Relaxed structures from a DFT study of these cases:
- MoOF4 adsorbed on a full inhibitor layer of (dimethylamino)trimethylsilane (bound by SiMe3(NMe2) + H* → SiC3H9* + C2H7N; 2.7 per nm²) on amorphous Al2O3 with 7.2 OH per nm²
- the reaction O-[C3H9Si]* + MoOF4 → O-MoOF3* + [C3H9Si]F at a full inhibitor layer of (dimethylamino)trimethylsilane (bound by SiMe3(NMe2) + H* → SiC3H9* + C2H7N; 2.7 per nm²) on amorphous Al2O3 with 7.2 OH per nm²
- the reaction O-H* + MoOF4 → O-MoOF3* + HF at a full inhibitor layer of (dimethylamino)trimethylsilane (bound by SiMe3(NMe2) + H* → SiC3H9* + C2H7N; 2.7 per nm²) on amorphous Al2O3 with 7.2 OH per nm²
- the reaction MoOF4 → MoOF3* + F* at a full inhibitor layer of (dimethylamino)trimethylsilane (bound by SiMe3(NMe2) + H* → SiC3H9* + C2H7N; 2.7 per nm²) on amorphous Al2O3 with 7.2 OH per nm²
- MoOF4 adsorbed on a full inhibitor layer of (dimethylamino)trimethylsilane (bound by SiMe3(NMe2) + H* → SiC3H9* + C2H7N; 2.7 per nm²), less one molecule per cell, on amorphous Al2O3 with 7.2 OH per nm²
- the reaction O-H* + MoOF4 → O-MoOF3* + HF at a full inhibitor layer of (dimethylamino)trimethylsilane (bound by SiMe3(NMe2) + H* → SiC3H9* + C2H7N; 2.7 per nm²), less one molecule per cell, on amorphous Al2O3 with 7.2 OH per nm²
- the reaction O-[C3H9Si]* + MoOF4 → O-MoOF3* + [C3H9Si]F at a full inhibitor layer of (dimethylamino)trimethylsilane (bound by SiMe3(NMe2) + H* → SiC3H9* + C2H7N; 2.7 per nm²), less one molecule per cell, on amorphous Al2O3 with 7.2 OH per nm²
- the reaction MoOF4 → MoOF3* + F* at a full inhibitor layer of (dimethylamino)trimethylsilane (bound by SiMe3(NMe2) + H* → SiC3H9* + C2H7N; 2.7 per nm²), less one molecule per cell, on amorphous Al2O3 with 7.2 OH per nm²

They can include metastable forms and reference structures, such as a clean host or a free molecule. Learned potentials proposed many of the starting structures, and made any amorphous part.

A slab (Al36C6F4H30MoO62Si2), relaxed in r2SCAN+rVV10 with the first 52 atoms held:
141
Lattice="10.3634 0 0 -0.0736 10.699 0 0 0 27.5" pbc="T T F"
H 0.559 4.656 6
H 9.607 0.713 6.199
H 5.632 10.403 6.731
O 0.467 5.129 6.829
O 9.748 10.666 6.761
H 9.216 6.821 7.071
O 5.081 10.394 7.52
H 5.85 3.325 7.611
H 1.074 0.032 7.696
O 8.667 6.339 7.703
O 9.895 2.857 7.856
O 7.309 9.059 7.923
O 7.394 1.112 8.008
O 5.21 2.731 8.013
O 2.407 3.369 8.13
Al 9.449 4.684 8.081
Al 1.776 5.05 8.104
O 2.843 6.349 8.106
Al 8.641 10.293 8.097
O 1.708 0.529 8.281
Al 1.059 2.227 8.485
Al 5.694 1.061 8.626
O 7.882 4.029 8.639
O 9.609 8.793 8.656
Al 8.473 2.212 8.85
Al 5.698 9.097 8.78
Al 8.071 7.672 8.858
O 3.776 9.044 9.201
Al 3.864 3.176 9.336
O 0.419 4.942 9.326
O 9.387 0.712 9.424
Al 3.141 7.388 9.432
O 4.031 1.361 9.509
O 6.329 7.542 9.528
Al 2.936 10.63 9.5
O 5.972 10.427 9.972
Al 6.879 4.149 10.114
O 0.801 2.328 10.245
O 5.134 4.168 10.174
Al 10.305 8.272 10.16
O 1.593 7.613 10.329
O 9.011 7.104 10.36
O 7.605 2.534 10.503
O 2.728 4.054 10.619
Al 0.226 0.58 10.739
O 4.096 6.629 10.674
Al 0.954 4.024 10.781
O 1.936 10.629 10.955
O 7.274 5.504 11.122
Al 5.875 6.843 11.183
O 9.971 9.604 11.252
Al 4.009 4.947 11.604
Al 5.874 10.118 11.64
Al 8.892 5.926 11.706
O 10.073 4.558 11.958
Al 8.001 1.818 12.094
Al 1.999 7.279 12.084
O 9.723 1.31 12.202
O 6.377 8.455 12.188
O 4.376 10.532 12.515
O 6.859 0.559 12.576
O 2.479 5.649 12.564
O 5.233 5.973 12.618
O 0.297 7.446 12.678
Al 2.54 10.4 12.683
O 4.488 3.6 12.815
Al 10.105 9.142 12.898
O 2.752 8.535 13.081
O 7.593 3.113 13.178
O 2.302 1.435 13.306
O 8.64 5.94 13.511
O 0.889 10.243 13.533
Al 0.365 1.231 13.72
Al 3.504 2.545 13.801
Al 6.008 3.338 13.819
Al 9.719 4.368 13.838
Al 7.09 8.52 13.867
Al 5.372 0.228 14.035
O 8.841 8.619 13.967
Al 2.27 5.387 14.296
Al 5.153 6.154 14.323
O 0.225 2.898 14.356
O 5.049 1.898 14.501
Al 9.966 7.069 14.467
O 0.576 5.554 14.552
O 2.582 3.71 14.806
O 6.516 7.15 14.772
O 6.635 9.995 14.774
O 9.418 0.849 14.947
H 1.621 3.338 14.85
O 6.039 4.726 14.933
O 3.501 6.557 14.864
Al 2.88 8.339 14.944
O 3.906 9.934 14.964
Al 7.654 5.638 15.101
O 1.014 8.09 15.23
O 8.656 4.17 15.344
Al 8.023 10.67 15.706
Al 9.246 2.523 15.778
O 8.863 6.766 15.941
H 4.06 10.11 15.907
H 0.717 8.644 15.966
O 7.616 1.621 16.306
H 8.547 7.598 16.348
O 3.112 8.347 16.788
O 8.458 9.465 16.858
H 7.048 1.85 17.044
H 0.659 5.603 17.12
H 2.589 7.613 17.137
O 10.193 2.57 17.21
F 5.222 9.982 17.348
H 2.144 4.687 17.483
F 5.551 7.379 17.497
H 0.703 0.199 17.808
C 1.189 5.034 17.89
H 1.063 9.182 17.977
H 8.337 4.806 18.336
Si 0.13 3.585 18.448
Si 9.004 9.555 18.419
C 0.448 9.987 18.387
Mo 4.578 8.62 18.496
H 1.409 5.699 18.73
H 9.452 7.153 18.704
H 8.498 1.176 18.95
C 8.873 4.252 19.112
H 7.773 7.497 19.116
F 3.366 9.893 19.072
H 7.08 0.139 19.215
F 3.484 7.278 19.155
C 8.794 7.876 19.191
C 8.164 0.207 19.327
H 1.935 2.186 19.424
H 0.833 10.167 19.393
H 8.225 3.445 19.464
C 1.025 2.66 19.799
O 5.662 8.753 19.752
H 9.024 4.936 19.95
H 0.394 1.872 20.219
H 9.06 7.9 20.251
H 8.383 0.178 20.397
H 1.307 3.33 20.615

A slab (Al36C6H30O61Si2), relaxed in r2SCAN+rVV10 with the first 52 atoms held:
135
Lattice="10.3634 0 0 -0.0736 10.699 0 0 0 27.5" pbc="T T F"
H 0.559 4.656 6
H 9.607 0.713 6.199
H 5.632 10.403 6.731
O 0.467 5.129 6.829
O 9.748 10.666 6.761
H 9.216 6.821 7.071
O 5.081 10.394 7.52
H 5.85 3.325 7.611
H 1.074 0.032 7.696
O 8.667 6.339 7.703
O 9.895 2.857 7.856
O 7.309 9.059 7.923
O 7.394 1.112 8.008
O 5.21 2.731 8.013
O 2.407 3.369 8.13
Al 9.449 4.684 8.081
Al 1.776 5.05 8.104
O 2.843 6.349 8.106
Al 8.641 10.293 8.097
O 1.708 0.529 8.281
Al 1.059 2.227 8.485
Al 5.694 1.061 8.626
O 7.882 4.029 8.639
O 9.609 8.793 8.656
Al 8.473 2.212 8.85
Al 5.698 9.097 8.78
Al 8.071 7.672 8.858
O 3.776 9.044 9.201
Al 3.864 3.176 9.336
O 0.419 4.942 9.326
O 9.387 0.712 9.424
Al 3.141 7.388 9.432
O 4.031 1.361 9.509
O 6.329 7.542 9.528
Al 2.936 10.63 9.5
O 5.972 10.427 9.972
Al 6.879 4.149 10.114
O 0.801 2.328 10.245
O 5.134 4.168 10.174
Al 10.305 8.272 10.16
O 1.593 7.613 10.329
O 9.011 7.104 10.36
O 7.605 2.534 10.503
O 2.728 4.054 10.619
Al 0.226 0.58 10.739
O 4.096 6.629 10.674
Al 0.954 4.024 10.781
O 1.936 10.629 10.955
O 7.274 5.504 11.122
Al 5.875 6.843 11.183
O 9.971 9.604 11.252
Al 4.009 4.947 11.604
Al 5.874 10.119 11.639
Al 8.893 5.924 11.702
O 10.065 4.548 11.953
Al 8.008 1.816 12.092
Al 1.997 7.279 12.083
O 9.728 1.307 12.208
O 6.37 8.455 12.197
O 4.379 10.552 12.497
O 6.864 0.558 12.581
O 2.482 5.654 12.573
O 5.238 5.974 12.62
O 0.285 7.438 12.669
Al 2.548 10.395 12.682
O 4.495 3.598 12.805
Al 10.098 9.141 12.9
O 2.744 8.537 13.072
O 7.61 3.118 13.178
O 2.305 1.432 13.316
O 8.626 5.926 13.507
O 0.894 10.23 13.531
Al 0.379 1.217 13.725
Al 3.511 2.548 13.798
Al 6.016 3.345 13.807
Al 9.702 4.337 13.828
Al 7.08 8.518 13.877
Al 5.391 0.239 14.025
O 8.831 8.607 13.962
Al 2.263 5.409 14.311
Al 5.149 6.162 14.325
O 0.218 2.88 14.367
Al 9.96 7.041 14.437
O 5.065 1.912 14.497
O 0.556 5.512 14.535
O 2.589 3.72 14.802
O 6.511 7.152 14.805
O 6.651 10.001 14.789
H 1.634 3.347 14.851
O 6.04 4.728 14.928
O 3.51 6.569 14.876
O 3.975 9.941 14.906
O 9.439 0.827 14.957
Al 2.855 8.344 14.95
Al 7.657 5.626 15.095
O 1.004 8.013 15.194
O 8.652 4.155 15.356
Al 8.049 10.655 15.708
Al 9.258 2.508 15.776
O 8.871 6.754 15.938
H 4.064 9.936 15.875
H 0.936 8.013 16.158
O 7.627 1.608 16.301
H 8.556 7.598 16.316
O 3.063 8.484 16.718
O 8.423 9.461 16.895
H 7.059 1.868 17.027
O 10.174 2.518 17.235
H 0.529 5.553 17.151
H 2.579 9.103 17.265
H 2.051 4.722 17.522
C 1.079 5.017 17.929
H 0.683 10.53 17.945
H 0.875 8.78 18.286
H 8.236 4.644 18.393
Si 0.084 3.529 18.479
Si 8.874 9.475 18.478
C 0.364 9.701 18.585
H 8.948 7.021 18.728
H 1.267 5.709 18.755
H 8.422 1.133 18.949
H 7.344 7.633 19.141
H 6.999 0.11 19.242
C 8.812 4.133 19.171
C 8.415 7.834 19.224
C 8.085 0.178 19.356
H 1.94 2.181 19.427
H 8.205 3.31 19.555
H 0.687 9.924 19.605
C 1.013 2.61 19.816
H 8.95 4.844 19.989
H 0.413 1.791 20.222
H 8.678 7.798 20.285
H 8.303 0.179 20.427
H 1.274 3.274 20.644

A slab (Al36C6F4H30MoO62Si2), relaxed in r2SCAN+rVV10 with the first 52 atoms held:
141
Lattice="10.3634 0 0 -0.0736 10.699 0 0 0 27.5" pbc="T T F"
H 0.559 4.656 6
H 9.607 0.713 6.199
H 5.632 10.403 6.731
O 0.467 5.129 6.829
O 9.748 10.666 6.761
H 9.216 6.821 7.071
O 5.081 10.394 7.52
H 5.85 3.325 7.611
H 1.074 0.032 7.696
O 8.667 6.339 7.703
O 9.895 2.857 7.856
O 7.309 9.059 7.923
O 7.394 1.112 8.008
O 5.21 2.731 8.013
O 2.407 3.369 8.13
Al 9.449 4.684 8.081
Al 1.776 5.05 8.104
O 2.843 6.349 8.106
Al 8.641 10.293 8.097
O 1.708 0.529 8.281
Al 1.059 2.227 8.485
Al 5.694 1.061 8.626
O 7.882 4.029 8.639
O 9.609 8.793 8.656
Al 8.473 2.212 8.85
Al 5.698 9.097 8.78
Al 8.071 7.672 8.858
O 3.776 9.044 9.201
Al 3.864 3.176 9.336
O 0.419 4.942 9.326
O 9.387 0.712 9.424
Al 3.141 7.388 9.432
O 4.031 1.361 9.509
O 6.329 7.542 9.528
Al 2.936 10.63 9.5
O 5.972 10.427 9.972
Al 6.879 4.149 10.114
O 0.801 2.328 10.245
O 5.134 4.168 10.174
Al 10.305 8.272 10.16
O 1.593 7.613 10.329
O 9.011 7.104 10.36
O 7.605 2.534 10.503
O 2.728 4.054 10.619
Al 0.226 0.58 10.739
O 4.096 6.629 10.674
Al 0.954 4.024 10.781
O 1.936 10.629 10.955
O 7.274 5.504 11.122
Al 5.875 6.843 11.183
O 9.971 9.604 11.252
Al 4.009 4.947 11.604
Al 5.892 10.121 11.636
Al 8.888 5.928 11.702
O 10.072 4.57 11.956
Al 8.029 1.814 12.104
Al 1.994 7.279 12.072
O 9.747 1.296 12.223
O 6.383 8.453 12.184
O 4.392 10.54 12.487
O 6.874 0.556 12.586
O 2.478 5.657 12.57
O 5.235 5.977 12.619
O 0.3 7.464 12.695
Al 2.556 10.422 12.68
O 4.483 3.61 12.818
Al 10.103 9.171 12.905
O 2.767 8.533 13.042
O 2.296 1.475 13.218
O 7.601 3.109 13.198
O 8.632 5.941 13.512
O 0.919 10.233 13.543
Al 0.42 1.218 13.779
Al 3.488 2.55 13.797
Al 6.001 3.349 13.81
Al 9.709 4.377 13.832
Al 7.083 8.525 13.86
Al 5.364 0.246 14.016
O 8.833 8.631 13.968
O 0.168 2.899 14.346
Al 2.262 5.416 14.302
Al 5.147 6.165 14.322
O 5.044 1.911 14.497
Al 9.966 7.079 14.459
O 0.563 5.553 14.554
O 2.583 3.735 14.805
O 6.511 7.159 14.778
O 6.587 9.98 14.786
O 9.343 0.829 14.901
H 1.647 3.354 14.892
O 6.034 4.735 14.931
O 3.5 6.595 14.868
Al 2.841 8.373 14.876
O 3.78 10.041 14.868
Al 7.647 5.652 15.102
O 1.027 8.079 15.233
O 8.644 4.183 15.378
Al 9.171 2.501 15.686
Al 7.99 10.644 15.711
H 3.7 10.391 15.769
F 1.609 1.166 15.928
O 8.864 6.78 15.938
H 0.811 8.437 16.105
O 7.605 1.607 16.33
H 8.537 7.619 16.321
H 0.927 1.694 16.524
O 3.132 8.482 16.715
O 8.425 9.441 16.871
H 6.971 1.86 17.003
O 10.288 2.409 17.074
H 0.691 5.447 17.08
H 2.193 4.567 17.438
F 5.034 10.06 17.392
O 5.495 7.326 17.607
C 1.226 4.877 17.845
H 0.823 10.31 17.789
Mo 4.307 8.416 18.049
H 8.378 4.538 18.234
H 0.892 8.568 18.158
Si 0.208 3.41 18.377
Si 8.942 9.404 18.439
C 0.447 9.525 18.452
H 8.911 6.943 18.629
H 1.427 5.543 18.688
H 8.545 1.068 18.954
C 8.922 4.003 19.017
F 3.183 7.377 19.111
H 2.039 1.985 19.233
C 8.498 7.77 19.211
H 7.14 0.049 19.32
H 7.422 7.615 19.303
C 8.231 0.112 19.373
H 8.293 3.19 19.382
H 0.824 9.729 19.459
C 1.124 2.412 19.653
F 4.721 9.248 19.68
H 9.062 4.703 19.845
H 0.517 1.589 20.034
H 8.933 7.711 20.213
H 8.512 0.1 20.429
H 1.413 3.037 20.501

A slab (Al36C6F3H29MoO62Si2), relaxed in r2SCAN+rVV10 with the first 52 atoms held:
139
Lattice="10.3634 0 0 -0.0736 10.699 0 0 0 27.5" pbc="T T F"
H 0.559 4.656 6
H 9.607 0.713 6.199
H 5.632 10.403 6.731
O 0.467 5.129 6.829
O 9.748 10.666 6.761
H 9.216 6.821 7.071
O 5.081 10.394 7.52
H 5.85 3.325 7.611
H 1.074 0.032 7.696
O 8.667 6.339 7.703
O 9.895 2.857 7.856
O 7.309 9.059 7.923
O 7.394 1.112 8.008
O 5.21 2.731 8.013
O 2.407 3.369 8.13
Al 9.449 4.684 8.081
Al 1.776 5.05 8.104
O 2.843 6.349 8.106
Al 8.641 10.293 8.097
O 1.708 0.529 8.281
Al 1.059 2.227 8.485
Al 5.694 1.061 8.626
O 7.882 4.029 8.639
O 9.609 8.793 8.656
Al 8.473 2.212 8.85
Al 5.698 9.097 8.78
Al 8.071 7.672 8.858
O 3.776 9.044 9.201
Al 3.864 3.176 9.336
O 0.419 4.942 9.326
O 9.387 0.712 9.424
Al 3.141 7.388 9.432
O 4.031 1.361 9.509
O 6.329 7.542 9.528
Al 2.936 10.63 9.5
O 5.972 10.427 9.972
Al 6.879 4.149 10.114
O 0.801 2.328 10.245
O 5.134 4.168 10.174
Al 10.305 8.272 10.16
O 1.593 7.613 10.329
O 9.011 7.104 10.36
O 7.605 2.534 10.503
O 2.728 4.054 10.619
Al 0.226 0.58 10.739
O 4.096 6.629 10.674
Al 0.954 4.024 10.781
O 1.936 10.629 10.955
O 7.274 5.504 11.122
Al 5.875 6.843 11.183
O 9.971 9.604 11.252
Al 4.009 4.947 11.604
Al 5.877 10.117 11.639
Al 8.889 5.922 11.706
O 10.075 4.558 11.959
Al 8.003 1.818 12.096
Al 2.002 7.277 12.078
O 9.725 1.309 12.203
O 6.379 8.455 12.191
O 4.379 10.544 12.504
O 6.861 0.556 12.58
O 2.487 5.654 12.575
O 5.237 5.976 12.617
O 0.306 7.455 12.689
Al 2.545 10.413 12.678
O 4.492 3.604 12.815
Al 10.106 9.152 12.901
O 2.756 8.542 13.058
O 7.596 3.115 13.177
O 2.304 1.444 13.303
O 8.642 5.938 13.512
O 0.897 10.245 13.531
Al 0.366 1.229 13.726
Al 3.507 2.552 13.803
Al 6.012 3.341 13.821
Al 9.721 4.362 13.843
Al 7.093 8.522 13.871
Al 5.386 0.235 14.025
O 8.843 8.619 13.965
Al 2.274 5.403 14.312
Al 5.163 6.158 14.322
O 0.225 2.893 14.365
O 5.053 1.902 14.498
Al 9.975 7.068 14.458
O 0.575 5.545 14.55
O 2.59 3.72 14.812
O 6.521 7.155 14.785
O 6.635 9.993 14.784
O 9.408 0.842 14.94
H 1.631 3.348 14.863
O 6.045 4.73 14.933
O 3.517 6.58 14.867
Al 2.874 8.347 14.898
O 3.911 9.934 14.937
Al 7.663 5.639 15.108
O 1.046 8.074 15.226
O 8.657 4.166 15.35
Al 8.028 10.661 15.721
Al 9.239 2.512 15.781
O 8.879 6.773 15.938
H 4.093 10.11 15.883
H 0.837 8.354 16.128
O 7.604 1.612 16.304
H 8.563 7.605 16.344
O 3.119 8.394 16.759
O 8.466 9.459 16.876
H 7.037 1.838 17.043
H 0.596 5.535 17.138
O 10.173 2.517 17.221
F 4.97 10.009 17.391
H 2.084 4.655 17.549
O 5.498 7.296 17.68
H 0.789 0.018 17.846
C 1.112 4.987 17.93
Mo 4.275 8.35 18.112
H 1.027 8.973 18.086
H 8.252 4.705 18.336
Si 8.992 9.501 18.447
Si 0.072 3.527 18.474
C 0.468 9.841 18.452
H 9.252 7.052 18.672
H 1.305 5.675 18.756
H 8.417 1.119 18.971
C 8.792 4.161 19.118
F 3.179 7.312 19.187
H 7.647 7.547 19.214
C 8.702 7.829 19.209
H 7.065 0.005 19.282
C 8.147 0.137 19.365
H 1.898 2.175 19.474
H 8.154 3.346 19.467
H 0.829 10.028 19.468
F 4.685 9.252 19.698
C 0.958 2.603 19.833
H 8.922 4.851 19.955
H 0.347 1.785 20.221
H 9.055 7.819 20.244
H 8.397 0.132 20.429
H 1.194 3.267 20.669

A slab (Al36C6H30O61Si2), relaxed in r2SCAN+rVV10 with the first 52 atoms held:
135
Lattice="10.3634 0 0 -0.0736 10.699 0 0 0 27.5" pbc="T T F"
H 0.559 4.656 6
H 9.607 0.713 6.199
H 5.632 10.403 6.731
O 0.467 5.129 6.829
O 9.748 10.666 6.761
H 9.216 6.821 7.071
O 5.081 10.394 7.52
H 5.85 3.325 7.611
H 1.074 0.032 7.696
O 8.667 6.339 7.703
O 9.895 2.857 7.856
O 7.309 9.059 7.923
O 7.394 1.112 8.008
O 5.21 2.731 8.013
O 2.407 3.369 8.13
Al 9.449 4.684 8.081
Al 1.776 5.05 8.104
O 2.843 6.349 8.106
Al 8.641 10.293 8.097
O 1.708 0.529 8.281
Al 1.059 2.227 8.485
Al 5.694 1.061 8.626
O 7.882 4.029 8.639
O 9.609 8.793 8.656
Al 8.473 2.212 8.85
Al 5.698 9.097 8.78
Al 8.071 7.672 8.858
O 3.776 9.044 9.201
Al 3.864 3.176 9.336
O 0.419 4.942 9.326
O 9.387 0.712 9.424
Al 3.141 7.388 9.432
O 4.031 1.361 9.509
O 6.329 7.542 9.528
Al 2.936 10.63 9.5
O 5.972 10.427 9.972
Al 6.879 4.149 10.114
O 0.801 2.328 10.245
O 5.134 4.168 10.174
Al 10.305 8.272 10.16
O 1.593 7.613 10.329
O 9.011 7.104 10.36
O 7.605 2.534 10.503
O 2.728 4.054 10.619
Al 0.226 0.58 10.739
O 4.096 6.629 10.674
Al 0.954 4.024 10.781
O 1.936 10.629 10.955
O 7.274 5.504 11.122
Al 5.875 6.843 11.183
O 9.971 9.604 11.252
Al 4.009 4.947 11.604
Al 5.879 10.122 11.642
Al 8.892 5.927 11.702
O 10.067 4.554 11.955
Al 8.006 1.815 12.092
Al 1.995 7.278 12.082
O 9.728 1.312 12.204
O 6.368 8.454 12.197
O 4.382 10.545 12.505
O 6.874 0.552 12.585
O 2.477 5.65 12.566
O 5.237 5.973 12.618
O 0.286 7.442 12.673
Al 2.548 10.397 12.688
O 4.49 3.602 12.81
Al 10.099 9.143 12.902
O 2.754 8.529 13.071
O 7.603 3.118 13.174
O 2.3 1.442 13.301
O 8.628 5.937 13.507
O 0.893 10.239 13.525
Al 0.378 1.226 13.717
Al 3.506 2.548 13.799
Al 6.013 3.341 13.809
Al 9.706 4.351 13.827
Al 7.075 8.52 13.876
Al 5.361 0.232 14.045
O 8.826 8.621 13.965
Al 2.26 5.392 14.3
Al 5.146 6.152 14.321
O 0.218 2.89 14.36
O 5.059 1.913 14.501
O 0.56 5.529 14.541
Al 9.962 7.056 14.452
O 2.583 3.711 14.809
O 6.502 7.152 14.802
O 6.624 9.994 14.799
O 9.434 0.839 14.949
H 1.625 3.338 14.852
O 6.039 4.725 14.93
O 3.502 6.543 14.875
Al 2.863 8.337 14.94
O 3.886 10.001 14.915
Al 7.654 5.633 15.09
O 1 8.053 15.188
O 8.65 4.164 15.345
Al 8.042 10.658 15.696
Al 9.252 2.518 15.767
O 8.862 6.76 15.938
H 3.917 10.062 15.887
H 0.836 8.373 16.085
O 7.624 1.613 16.292
H 8.555 7.6 16.332
O 3.102 8.554 16.688
O 8.461 9.477 16.882
H 7.032 1.876 16.998
H 0.641 5.598 17.128
O 10.171 2.572 17.223
H 3.058 7.794 17.267
H 2.089 4.679 17.588
H 0.643 0.339 17.915
C 1.117 5.042 17.94
H 1.126 9.358 17.959
H 8.243 4.817 18.214
Si 9.028 9.565 18.431
C 0.453 10.08 18.43
Si 0.027 3.604 18.459
H 9.414 7.127 18.647
H 1.295 5.728 18.773
H 8.283 1.126 18.99
C 8.728 4.264 19.024
H 7.801 7.55 19.221
C 8.844 7.878 19.198
H 8.065 3.45 19.327
H 6.949 10.614 19.306
C 8.093 0.123 19.379
H 0.812 10.216 19.455
H 1.79 2.263 19.584
C 0.843 2.717 19.886
H 8.819 4.945 19.873
H 9.212 7.88 20.227
H 0.205 1.92 20.275
H 8.357 0.13 20.439
H 1.05 3.409 20.706

A slab (Al36C6F4H30MoO62Si2), relaxed in r2SCAN+rVV10 with the first 52 atoms held:
141
Lattice="10.3634 0 0 -0.0736 10.699 0 0 0 27.5" pbc="T T F"
H 0.559 4.656 6
H 9.607 0.713 6.199
H 5.632 10.403 6.731
O 0.467 5.129 6.829
O 9.748 10.666 6.761
H 9.216 6.821 7.071
O 5.081 10.394 7.52
H 5.85 3.325 7.611
H 1.074 0.032 7.696
O 8.667 6.339 7.703
O 9.895 2.857 7.856
O 7.309 9.059 7.923
O 7.394 1.112 8.008
O 5.21 2.731 8.013
O 2.407 3.369 8.13
Al 9.449 4.684 8.081
Al 1.776 5.05 8.104
O 2.843 6.349 8.106
Al 8.641 10.293 8.097
O 1.708 0.529 8.281
Al 1.059 2.227 8.485
Al 5.694 1.061 8.626
O 7.882 4.029 8.639
O 9.609 8.793 8.656
Al 8.473 2.212 8.85
Al 5.698 9.097 8.78
Al 8.071 7.672 8.858
O 3.776 9.044 9.201
Al 3.864 3.176 9.336
O 0.419 4.942 9.326
O 9.387 0.712 9.424
Al 3.141 7.388 9.432
O 4.031 1.361 9.509
O 6.329 7.542 9.528
Al 2.936 10.63 9.5
O 5.972 10.427 9.972
Al 6.879 4.149 10.114
O 0.801 2.328 10.245
O 5.134 4.168 10.174
Al 10.305 8.272 10.16
O 1.593 7.613 10.329
O 9.011 7.104 10.36
O 7.605 2.534 10.503
O 2.728 4.054 10.619
Al 0.226 0.58 10.739
O 4.096 6.629 10.674
Al 0.954 4.024 10.781
O 1.936 10.629 10.955
O 7.274 5.504 11.122
Al 5.875 6.843 11.183
O 9.971 9.604 11.252
Al 4.009 4.947 11.604
Al 5.899 10.062 11.629
Al 8.897 5.945 11.724
O 10.065 4.548 11.957
Al 1.925 7.215 12.043
Al 8.013 1.859 12.086
O 9.709 1.323 12.2
O 6.459 8.443 12.2
O 6.903 0.553 12.55
O 2.458 5.618 12.563
O 0.216 7.399 12.646
O 4.447 10.538 12.567
O 5.236 6.001 12.657
O 4.46 3.604 12.786
Al 2.565 10.371 12.785
O 2.691 8.498 12.902
Al 10.054 9.117 12.884
O 7.544 3.123 13.178
O 2.253 1.453 13.259
O 8.648 5.905 13.535
O 0.822 10.222 13.544
Al 0.356 1.224 13.696
Al 3.496 2.521 13.759
Al 5.969 3.471 13.799
Al 9.717 4.36 13.835
Al 5.616 0.416 13.883
Al 7.042 8.52 13.957
O 8.83 8.623 14.026
O 0.213 2.885 14.35
Al 2.27 5.313 14.294
F 4.775 8.278 14.337
Al 5.159 6.357 14.368
O 5.076 1.959 14.483
Al 9.999 7.045 14.484
O 0.583 5.52 14.557
Al 2.994 8.293 14.697
H 1.616 3.275 14.837
O 2.578 3.64 14.813
O 3.203 10.121 14.781
O 6.641 10.074 14.83
O 6.01 4.801 14.947
O 6.692 7.109 14.917
O 9.452 0.842 14.992
O 3.42 6.45 14.955
Al 7.687 5.609 15.126
O 1.109 8.07 15.183
H 0.812 8.983 15.313
O 8.659 4.131 15.367
H 2.695 10.641 15.407
Al 9.309 2.523 15.799
Al 8.065 10.677 15.762
O 8.98 6.701 15.998
H 8.621 7.535 16.346
O 7.707 1.619 16.411
O 3.231 8.279 16.809
O 8.474 9.479 16.931
H 7.056 1.92 17.045
H 2.796 7.434 17.022
O 10.327 2.582 17.194
H 0.75 5.654 17.171
H 2.297 4.772 17.279
F 3.048 0.169 17.384
C 1.391 5.054 17.824
H 0.744 8.331 17.921
O 5.314 9.683 18.08
H 0.874 10.117 18.088
Mo 3.693 9.418 18.29
Si 0.463 3.524 18.415
C 0.463 9.2 18.523
Si 8.949 9.366 18.493
H 8.622 4.591 18.744
H 1.686 5.657 18.69
H 8.536 6.941 18.706
H 8.967 1.082 18.941
H 2.489 2.212 18.95
C 8.199 7.833 19.238
H 7.108 7.861 19.19
F 3.57 7.846 19.258
C 8.558 0.202 19.442
C 9.349 4.112 19.406
H 7.474 0.322 19.519
C 1.604 2.526 19.509
H 0.827 9.079 19.547
H 1.109 1.625 19.88
H 8.849 3.281 19.91
F 3.287 10.255 19.877
H 9.63 4.843 20.168
H 8.483 7.716 20.287
H 1.944 3.099 20.375
H 8.96 0.176 20.459
